Relaxed structures: Pbcn Mo2C(010) on Pbcn W2C(010)

1 cell of Mo2C(010) on 1 of W2C(010), with [100] along [100]; the film is strained by −0.2% and −0.3% in the plane and +0.4% along its normal. The learned potential PET-MAD placed the film on the substrate, for up to three pairs of terminations. DFT then relaxed up to 6 Å on each side of the interface, with the rest of the substrate held and the rest of the film rigid, and the same atoms of each slab alone.

The interface (16 C, 16 Mo and 16 W atoms), relaxed in r2SCAN+rVV10:
48
Lattice="4.7048 0 0 0 5.1941 0 0 0 36" pbc="T T F"
C 2.348 3.896 6.574
W 3.344 0.396 6.861
W 1.37 2.192 6.864
C 4.704 1.294 8.201
W 3.512 3.009 8.208
W 1.194 4.775 8.21
W 3.5 0.425 9.731
W 1.203 2.167 9.728
C 0 3.893 9.717
W 3.565 3.02 11.242
W 1.139 4.77 11.244
C 2.352 1.299 11.268
W 3.561 0.415 12.746
W 1.143 2.181 12.746
C 2.352 3.895 12.727
C 0 1.298 14.294
W 3.497 3.02 14.284
W 1.207 4.77 14.284
W 3.494 0.42 15.772
W 1.21 2.177 15.772
C 0 3.896 15.772
C 2.352 1.299 17.332
W 3.547 3.018 17.316
W 1.157 4.775 17.316
Mo 3.574 0.418 18.793
Mo 1.131 2.181 18.792
C 2.352 3.897 18.8
C 0 1.3 20.349
Mo 3.496 3.012 20.344
Mo 1.208 4.782 20.344
Mo 3.501 0.414 21.819
Mo 1.203 2.186 21.818
C 0 3.897 21.815
C 2.352 1.3 23.37
Mo 3.553 3.01 23.363
Mo 1.151 4.785 23.363
Mo 3.554 0.411 24.844
Mo 1.15 2.19 24.842
C 2.352 3.897 24.847
C 4.704 1.302 26.366
Mo 3.51 3.01 26.391
Mo 1.192 4.787 26.389
Mo 1.21 2.193 27.845
Mo 3.498 0.416 27.852
C 4.704 3.899 27.913
Mo 3.321 3.021 29.229
Mo 1.375 4.782 29.23
C 2.349 1.304 29.454

The slab of Pbcn W2C(010) alone (8 C and 16 W atoms), relaxed in r2SCAN+rVV10:
24
Lattice="4.7048 0 0 0 5.1941 0 0 0 24" pbc="T T F"
C 2.348 3.896 6.572
W 3.344 0.396 6.858
W 1.37 2.192 6.862
C 4.704 1.294 8.199
W 3.512 3.009 8.206
W 1.194 4.775 8.207
W 3.5 0.425 9.728
W 1.203 2.167 9.726
C 0 3.893 9.715
W 3.565 3.02 11.239
W 1.139 4.77 11.241
C 2.352 1.299 11.265
C 2.352 3.895 12.733
W 3.555 0.421 12.753
W 1.15 2.174 12.753
C 4.704 1.298 14.29
W 3.501 3.013 14.294
W 1.203 4.778 14.294
W 3.473 0.392 15.749
W 1.231 2.204 15.749
C 0 3.896 15.857
W 3.295 3.029 17.186
W 1.41 4.761 17.187
C 2.352 1.298 17.453

The strained slab of Pbcn Mo2C(010) alone (8 C and 16 Mo atoms), relaxed in r2SCAN+rVV10:
24
Lattice="4.7048 0 0 0 5.1941 0 0 0 24" pbc="T T F"
C 2.353 3.907 6.628
Mo 3.274 0.455 6.8
Mo 1.431 2.165 6.8
C 0 1.31 8.11
Mo 3.472 2.998 8.287
Mo 1.233 4.816 8.287
Mo 3.494 0.416 9.685
Mo 1.21 2.204 9.684
C 0 3.907 9.728
C 2.353 1.31 11.251
Mo 3.549 3.023 11.253
Mo 1.155 4.791 11.252
Mo 3.554 0.42 12.74
Mo 1.15 2.2 12.739
C 2.352 3.907 12.743
C 4.704 1.311 14.262
Mo 3.51 3.019 14.287
Mo 1.192 4.796 14.285
Mo 3.498 0.425 15.748
Mo 1.21 2.202 15.742
C 4.704 3.908 15.809
Mo 3.321 3.03 17.125
Mo 1.375 4.791 17.126
C 2.349 1.313 17.35

The interface (16 C, 16 Mo and 16 W atoms), relaxed in r2SCAN+rVV10:
48
Lattice="4.7048 0 0 0 5.1941 0 0 0 36" pbc="T T F"
C 2.348 1.294 6.569
W 3.605 2.858 6.91
W 1.098 4.918 6.912
W 3.62 0.4 8.133
W 1.087 2.187 8.134
C 2.354 3.89 8.142
C 0 1.295 9.724
W 3.487 3.035 9.729
W 1.216 4.747 9.726
W 3.488 0.425 11.203
W 1.214 2.166 11.204
C 0 3.893 11.2
W 3.561 3.017 12.748
W 1.143 4.771 12.748
C 2.352 1.296 12.763
W 3.565 0.416 14.236
W 1.139 2.177 14.237
C 2.352 3.894 14.228
C 4.704 1.298 15.791
W 3.49 3.018 15.785
W 1.214 4.772 15.784
W 3.489 0.418 17.26
W 1.215 2.178 17.26
C 0 3.895 17.264
C 2.352 1.298 18.812
Mo 3.554 3.016 18.813
Mo 1.15 4.775 18.813
Mo 3.553 0.416 20.288
Mo 1.151 2.182 20.288
C 2.352 3.896 20.292
C 4.704 1.299 21.835
Mo 3.501 3.008 21.84
Mo 1.203 4.785 21.839
Mo 3.503 0.413 23.31
Mo 1.201 2.187 23.309
C 0 3.897 23.313
C 2.351 1.3 24.856
Mo 3.556 3.012 24.86
Mo 1.149 4.781 24.86
Mo 3.559 0.431 26.33
Mo 1.144 2.165 26.329
C 2.352 3.895 26.321
C 4.703 1.296 27.931
Mo 3.444 3.004 27.908
Mo 1.256 4.785 27.906
Mo 3.453 0.242 29.13
Mo 1.245 2.349 29.132
C 0.003 3.896 29.467

The slab of Pbcn W2C(010) alone (8 C and 16 W atoms), relaxed in r2SCAN+rVV10:
24
Lattice="4.7048 0 0 0 5.1941 0 0 0 24" pbc="T T F"
C 2.348 1.294 6.594
W 3.605 2.858 6.935
W 1.098 4.918 6.937
W 3.62 0.4 8.158
W 1.087 2.187 8.159
C 2.354 3.89 8.166
C 0 1.295 9.748
W 1.216 4.747 9.75
W 3.487 3.035 9.753
W 3.488 0.425 11.228
W 1.214 2.166 11.228
C 0 3.893 11.224
C 2.352 1.296 12.785
W 3.557 3.038 12.767
W 1.146 4.747 12.768
W 3.594 0.451 14.245
W 1.11 2.14 14.245
C 2.352 3.893 14.283
C 4.704 1.296 15.861
W 3.444 3.008 15.858
W 1.259 4.777 15.858
W 3.445 0.27 17.065
W 1.258 2.322 17.065
C 0 3.893 17.399

The strained slab of Pbcn Mo2C(010) alone (8 C and 16 Mo atoms), relaxed in r2SCAN+rVV10:
24
Lattice="4.7048 0 0 0 5.1941 0 0 0 24" pbc="T T F"
C 2.353 1.307 6.649
Mo 3.615 2.859 6.959
Mo 1.091 4.949 6.959
C 2.353 3.904 8.147
Mo 3.613 0.417 8.16
Mo 1.093 2.197 8.16
C 0.001 1.308 9.731
Mo 3.463 3.046 9.773
Mo 1.242 4.763 9.772
Mo 3.507 0.437 11.234
Mo 1.199 2.179 11.234
C 0.001 3.905 11.222
C 2.352 1.308 12.772
Mo 3.557 3.02 12.776
Mo 1.15 4.789 12.776
Mo 3.56 0.439 14.246
Mo 1.145 2.173 14.245
C 2.353 3.903 14.237
C 4.704 1.304 15.847
Mo 3.445 3.012 15.824
Mo 1.257 4.793 15.822
Mo 3.454 0.249 17.046
Mo 1.246 2.357 17.048
C 0.004 3.904 17.383

The interface (16 C, 16 Mo and 16 W atoms), relaxed in r2SCAN+rVV10:
48
Lattice="4.7048 0 0 0 5.1941 0 0 0 36" pbc="T T F"
C 2.348 3.896 6.559
W 3.344 0.396 6.846
W 1.37 2.192 6.849
C 4.704 1.294 8.186
W 3.512 3.009 8.193
W 1.194 4.775 8.194
W 3.5 0.425 9.715
W 1.203 2.167 9.713
C 0 3.893 9.702
W 3.565 3.02 11.226
W 1.139 4.77 11.228
C 2.352 1.299 11.252
W 3.558 0.421 12.734
W 1.146 2.174 12.733
C 2.352 3.895 12.709
C 0 1.298 14.269
W 3.498 3.027 14.268
W 1.207 4.763 14.268
W 3.517 0.435 15.774
W 1.187 2.162 15.773
C 0 3.896 15.764
C 2.352 1.299 17.29
W 3.518 3.032 17.281
W 1.187 4.759 17.281
Mo 3.529 0.438 18.794
Mo 1.175 2.16 18.794
C 0 3.896 18.804
C 0 1.299 20.31
Mo 3.501 3.019 20.286
Mo 1.203 4.773 20.286
Mo 3.559 0.416 21.843
Mo 1.146 2.182 21.843
C 2.352 3.896 21.835
C 2.352 1.299 23.315
Mo 3.56 3.007 23.302
Mo 1.144 4.785 23.302
Mo 3.502 0.415 24.858
Mo 1.204 2.184 24.858
C 4.704 3.896 24.853
C 4.704 1.301 26.319
Mo 3.497 3.031 26.327
Mo 1.207 4.765 26.328
Mo 3.609 0.411 27.904
Mo 1.091 2.192 27.906
C 2.35 3.9 27.929
Mo 3.598 2.847 29.129
Mo 1.101 4.955 29.128
C 2.355 1.3 29.465
